Relaxed surfaces of TlIn8Ga9Cu18O36 (P-3m1)

Miller indices refer to the conventional cell with roughly a = 9.4 Å, c = 11.5 Å. A slab's termination, or an adsorbate's site, needn't be the most stable one. Unless it was free, the lattice is the bulk crystal's, which may come from another functional.

A (10-10) slab (36 Cu, 18 Ga, 16 In, 72 O and 2 Tl atoms), relaxed in r2SCAN:
144
Lattice="9.4183 0 0 0 11.5624 0 0 0 29.8152" pbc="T T F"
O 4.709 10.318 6.913
O 1.556 10.358 6.892
O 7.862 10.358 6.892
Cu 4.709 8.531 7.367
Cu 1.565 8.562 7.355
Cu 7.854 8.562 7.355
O 1.57 6.731 7.647
O 4.709 6.702 7.639
O 7.849 6.731 7.647
In 0 11.37 7.802
In 3.135 11.362 7.753
In 6.283 11.362 7.753
O 4.709 1.173 8.429
Ga 0 6.02 8.497
Ga 3.136 6.01 8.501
Ga 6.282 6.01 8.501
O 1.572 1.117 8.646
O 7.847 1.117 8.646
Cu 1.564 2.949 9.049
Cu 7.854 2.949 9.049
Cu 4.709 2.962 8.955
O 1.571 4.801 9.279
O 4.709 4.791 9.289
O 7.847 4.801 9.279
O 3.099 10.472 9.722
O 6.319 10.472 9.722
O 0 10.473 9.764
Cu 3.143 8.655 10.038
Cu 6.275 8.655 10.038
Cu 0 8.65 10.055
O 0 6.802 10.241
O 3.143 6.805 10.239
O 6.276 6.805 10.239
In 1.563 0.074 10.631
In 7.856 0.074 10.631
Tl 4.709 0.191 10.593
Ga 1.568 5.767 11.041
Ga 4.709 5.763 11.041
Ga 7.85 5.767 11.041
O 0 1.149 11.622
O 3.056 1.19 11.682
O 6.362 1.19 11.682
Cu 0 2.975 11.78
Cu 3.075 3.001 11.83
Cu 6.344 3.001 11.83
O 0 4.812 11.894
O 3.135 4.828 11.9
O 6.283 4.828 11.9
O 1.568 10.467 12.504
O 7.85 10.467 12.504
Cu 1.562 8.626 12.607
Cu 4.709 8.623 12.626
Cu 7.856 8.626 12.607
O 4.709 10.458 12.555
O 1.566 6.777 12.751
O 4.709 6.774 12.752
O 7.852 6.777 12.751
In 3.139 11.541 13.498
In 6.279 11.541 13.498
In 0 11.557 13.484
Ga 0 5.808 13.617
Ga 3.139 5.813 13.621
Ga 6.279 5.813 13.621
O 1.57 1.115 14.444
O 7.848 1.115 14.444
Cu 1.574 2.956 14.443
Cu 7.844 2.956 14.443
O 4.709 1.115 14.456
Cu 4.709 2.955 14.458
O 1.57 4.805 14.468
O 4.709 4.805 14.471
O 7.848 4.805 14.468
O 0 6.757 15.344
O 3.139 6.757 15.347
O 6.279 6.757 15.347
Cu 0 8.607 15.357
Cu 3.135 8.606 15.373
Cu 6.283 8.606 15.373
O 0 10.448 15.359
O 3.139 10.447 15.371
O 6.279 10.447 15.371
Ga 1.57 5.75 16.194
Ga 7.849 5.75 16.194
Ga 4.709 5.755 16.198
In 1.57 0.022 16.317
In 4.709 0.006 16.331
In 7.848 0.022 16.317
O 0 4.788 17.063
O 3.143 4.785 17.064
O 6.275 4.785 17.064
Cu 0 2.939 17.19
Cu 3.147 2.936 17.208
Cu 6.272 2.936 17.208
O 0 1.105 17.261
O 3.141 1.095 17.311
O 6.277 1.095 17.311
O 1.574 6.735 17.915
O 7.844 6.735 17.915
O 4.709 6.75 17.921
Cu 1.634 8.562 17.985
Cu 4.709 8.588 18.035
Cu 7.784 8.562 17.985
O 1.653 10.372 18.133
O 7.765 10.372 18.133
O 4.709 10.413 18.193
Ga 0 5.799 18.774
Ga 3.141 5.795 18.774
Ga 6.277 5.795 18.774
Tl 0 11.371 19.222
In 3.147 11.488 19.184
In 6.272 11.488 19.184
O 1.566 4.758 19.576
O 4.709 4.76 19.574
O 7.852 4.758 19.576
Cu 1.566 2.907 19.778
Cu 4.709 2.912 19.76
Cu 7.853 2.907 19.778
O 1.61 1.09 20.093
O 4.709 1.089 20.051
O 7.808 1.09 20.093
O 0 6.771 20.526
O 3.138 6.762 20.536
O 6.28 6.762 20.536
Cu 3.145 8.614 20.766
Cu 6.273 8.614 20.766
Cu 0 8.601 20.86
O 3.138 10.445 21.169
O 6.281 10.445 21.169
Ga 4.709 5.543 21.318
Ga 1.573 5.552 21.314
Ga 7.846 5.552 21.314
O 0 10.389 21.386
In 4.709 0.193 22.014
In 1.574 0.201 22.062
In 7.844 0.201 22.062
O 3.14 4.831 22.168
O 6.279 4.831 22.168
O 0 4.861 22.176
Cu 0 3.031 22.448
Cu 3.145 3 22.46
Cu 6.274 3 22.46
O 0 1.245 22.902
O 3.153 1.204 22.924
O 6.265 1.204 22.924
